Relaxed structures from a DFT study of C on Si's site next to a vacancy of Si in SiGe (F-43m)

They can include metastable forms and reference structures, such as a clean host or a free molecule. Learned potentials proposed many of the starting structures, and made any amorphous part.

A periodic cell (CGe108Si106, charge -1, net moment 1 μB), relaxed in HSE06:
215
Lattice="-0.0001 0 -16.6403 16.6402 0 0.0001 0 -16.6402 0" pbc="T T T"
Ge 2.775 -13.871 -16.635
Ge 8.312 -13.872 -16.638
Ge 2.778 -8.315 -16.628
Ge 13.871 -8.313 -16.637
Ge 0.004 -5.531 -16.616
Ge 8.308 -2.781 -16.634
Ge 13.87 -2.776 -16.635
Ge 5.53 -0.007 -16.621
Si 4.2 -6.861 -15.354
Si 6.844 -4.204 -15.368
Si 1.45 -4.057 -15.402
Si 4.056 -1.457 -15.41
Si 1.392 -15.323 -15.323
Si 6.924 -15.256 -15.251
Si 12.488 -15.262 -15.258
Si 4.16 -12.481 -15.251
Si 9.706 -12.484 -15.255
Si 15.26 -12.49 -15.258
Si 1.391 -9.708 -15.251
Si 6.934 -9.706 -15.256
Si 12.483 -9.706 -15.255
Si 9.704 -6.934 -15.256
Si 12.48 -4.161 -15.251
Si 9.703 -1.395 -15.254
Si 15.322 -1.393 -15.322
Si 15.253 -6.926 -15.248
Ge 2.785 -5.495 -13.969
Ge 5.491 -2.789 -13.972
Ge 0.008 -13.913 -13.91
Ge 5.545 -13.868 -13.862
Ge 11.095 -13.875 -13.87
Ge 2.774 -11.096 -13.864
Ge 8.317 -11.096 -13.864
Ge 13.874 -11.096 -13.869
Ge 0.005 -8.314 -13.87
Ge 5.535 -8.286 -13.911
Ge 11.094 -8.317 -13.864
Ge 8.276 -5.535 -13.92
Ge 13.866 -5.545 -13.86
Ge 0.031 -2.787 -13.913
Ge 11.093 -2.775 -13.866
Ge 2.786 -0.036 -13.918
Ge 8.312 -0.007 -13.872
Ge 13.911 -0.01 -13.911
Si 4.152 -15.275 -12.502
Si 9.703 -15.262 -12.482
Si 15.26 -15.262 -12.49
Si 1.388 -12.508 -12.5
Si 6.93 -12.482 -12.473
Si 12.481 -12.482 -12.483
Si 4.163 -9.688 -12.499
Si 9.704 -9.705 -12.478
Si 15.261 -9.704 -12.48
Si 1.409 -6.894 -12.534
Si 6.926 -6.927 -12.5
Si 12.48 -6.931 -12.472
Si 4.154 -4.156 -12.52
Si 9.683 -4.165 -12.504
Si 15.273 -4.154 -12.499
Si 1.392 -1.393 -12.507
Si 6.892 -1.411 -12.537
Si 12.505 -1.389 -12.502
Ge 2.775 -13.881 -11.099
Ge 8.316 -13.876 -11.088
Ge 13.871 -13.871 -11.099
Ge 0.008 -11.1 -11.101
Ge 5.542 -11.084 -11.095
Ge 11.094 -11.094 -11.093
Ge 2.774 -8.297 -11.116
Ge 8.312 -8.312 -11.099
Ge 13.875 -8.316 -11.087
Ge 0.017 -5.54 -11.111
Ge 5.537 -5.538 -11.112
Ge 11.081 -5.542 -11.096
Ge 2.776 -2.777 -11.111
Ge 8.296 -2.775 -11.118
Ge 13.88 -2.775 -11.099
Ge 0.009 -0.009 -11.103
Ge 5.539 -0.019 -11.113
Ge 11.1 -0.008 -11.103
Si 1.389 -15.263 -9.704
Si 6.922 -15.273 -9.711
Si 12.48 -15.258 -9.709
Si 4.156 -12.482 -9.702
Si 9.704 -12.483 -9.706
Si 15.257 -12.48 -9.709
Si 1.394 -9.694 -9.709
Si 6.929 -9.699 -9.703
Si 12.483 -9.705 -9.706
Si 4.159 -6.924 -9.709
Si 9.699 -6.929 -9.703
Si 15.272 -6.923 -9.708
Si 1.395 -4.156 -9.709
Si 6.924 -4.159 -9.71
Si 12.483 -4.157 -9.703
Si 4.156 -1.396 -9.709
Si 9.694 -1.395 -9.711
Si 15.263 -1.39 -9.705
Ge 0.003 -13.868 -8.32
Ge 5.538 -13.887 -8.313
Ge 11.09 -13.871 -8.318
Ge 2.774 -11.088 -8.302
Ge 8.317 -11.094 -8.32
Ge 13.871 -11.09 -8.318
Ge 0.017 -8.296 -8.3
Ge 5.543 -8.31 -8.311
Ge 11.095 -8.316 -8.319
Ge 2.779 -5.538 -8.309
Ge 8.311 -5.543 -8.312
Ge 13.889 -5.537 -8.309
Ge 0.012 -2.773 -8.31
Ge 5.538 -2.778 -8.31
Ge 11.09 -2.773 -8.305
Ge 2.773 -0.012 -8.31
Ge 8.297 -0.016 -8.303
Ge 13.869 -0.002 -8.321
Si 4.154 -15.278 -6.905
Si 9.698 -15.262 -6.933
Si 15.251 -15.25 -6.935
Si 1.39 -12.496 -6.913
Si 6.928 -12.489 -6.937
Si 12.479 -12.478 -6.932
Si 4.158 -9.686 -6.907
Si 9.706 -9.705 -6.932
Si 15.262 -9.697 -6.931
Si 1.399 -6.896 -6.885
Si 6.926 -6.925 -6.913
Si 12.489 -6.927 -6.935
Si 4.162 -4.161 -6.909
Si 9.691 -4.157 -6.912
Si 15.283 -4.153 -6.9
Si 1.393 -1.394 -6.907
Si 6.898 -1.397 -6.889
Si 12.497 -1.389 -6.914
Ge 16.633 -16.633 -5.544
Ge 2.766 -13.904 -5.509
Ge 8.309 -13.877 -5.542
Ge 13.865 -13.864 -5.545
Ge 0.007 -11.086 -5.542
Ge 5.543 -11.103 -5.545
Ge 11.093 -11.091 -5.542
Ge 2.786 -8.278 -5.493
Ge 8.322 -8.321 -5.541
Ge 13.879 -8.307 -5.54
Ge 0.048 -5.488 -5.453
Ge 5.544 -5.542 -5.507
Ge 11.102 -5.543 -5.544
Ge 2.782 -2.78 -5.507
Ge 8.287 -2.783 -5.502
Ge 13.904 -2.766 -5.509
Ge 5.49 -0.039 -5.462
Ge 11.088 -0.005 -5.544
Si 12.474 -15.253 -4.161
Si 4.153 -12.491 -4.153
Si 9.701 -12.486 -4.157
Si 15.254 -12.472 -4.16
Si 6.931 -9.716 -4.16
Si 12.487 -9.7 -4.156
Si 9.714 -6.93 -4.159
Si 12.491 -4.154 -4.153
Si 1.372 -15.302 -4.107
Si 6.916 -15.266 -4.148
Si 1.393 -9.697 -4.147
Si 4.162 -6.873 -4.063
Si 15.27 -6.913 -4.145
Si 6.885 -4.157 -4.077
Si 9.7 -1.391 -4.15
Si 15.302 -1.372 -4.107
Si 1.463 -4.092 -3.999
Si 4.093 -1.447 -4.013
Ge 13.864 -16.632 -2.776
Ge 5.495 -13.916 -2.763
Ge 11.091 -13.871 -2.77
Ge 16.631 -13.864 -2.776
Ge 2.775 -11.095 -2.766
Ge 8.308 -11.109 -2.769
Ge 13.874 -11.087 -2.769
Ge 0.017 -8.299 -2.763
Ge 5.568 -8.323 -2.765
Ge 11.108 -8.307 -2.769
Ge 8.319 -5.567 -2.764
Ge 13.916 -5.495 -2.762
Ge 11.094 -2.775 -2.767
Ge 8.306 -0.011 -2.767
Ge 2.889 -5.43 -2.551
Ge 5.45 -2.863 -2.591
Ge 0.162 -2.564 -2.6
Ge 2.564 -0.162 -2.6
Si 4.089 -15.326 -1.373
Si 9.7 -15.261 -1.382
Si 15.3 -15.301 -1.393
Si 1.387 -12.487 -1.386
Si 6.905 -12.508 -1.386
Si 12.503 -12.5 -1.385
Si 4.161 -9.701 -1.385
Si 9.716 -9.716 -1.388
Si 15.265 -9.696 -1.38
Si 1.402 -6.907 -1.356
Si 6.926 -6.93 -1.361
Si 12.507 -6.905 -1.386
Si 9.7 -4.161 -1.387
Si 15.326 -4.089 -1.371
Si 6.912 -1.395 -1.365
Si 12.486 -1.388 -1.386
C 1.327 -1.328 -1.41
Ge 2.655 -2.668 -0.484
Ge 5.389 -5.417 -0.296
Ge 0.158 -0.159 -0.19
Ge 13.9 -13.902 -0.004
Ge 0.005 -11.095 0.001
Ge 5.543 -11.095 0.001
Ge 11.107 -11.108 -0.001
Ge 8.327 -8.328 -0.001
Ge 11.094 -5.543 0
Ge 11.092 -0.008 0
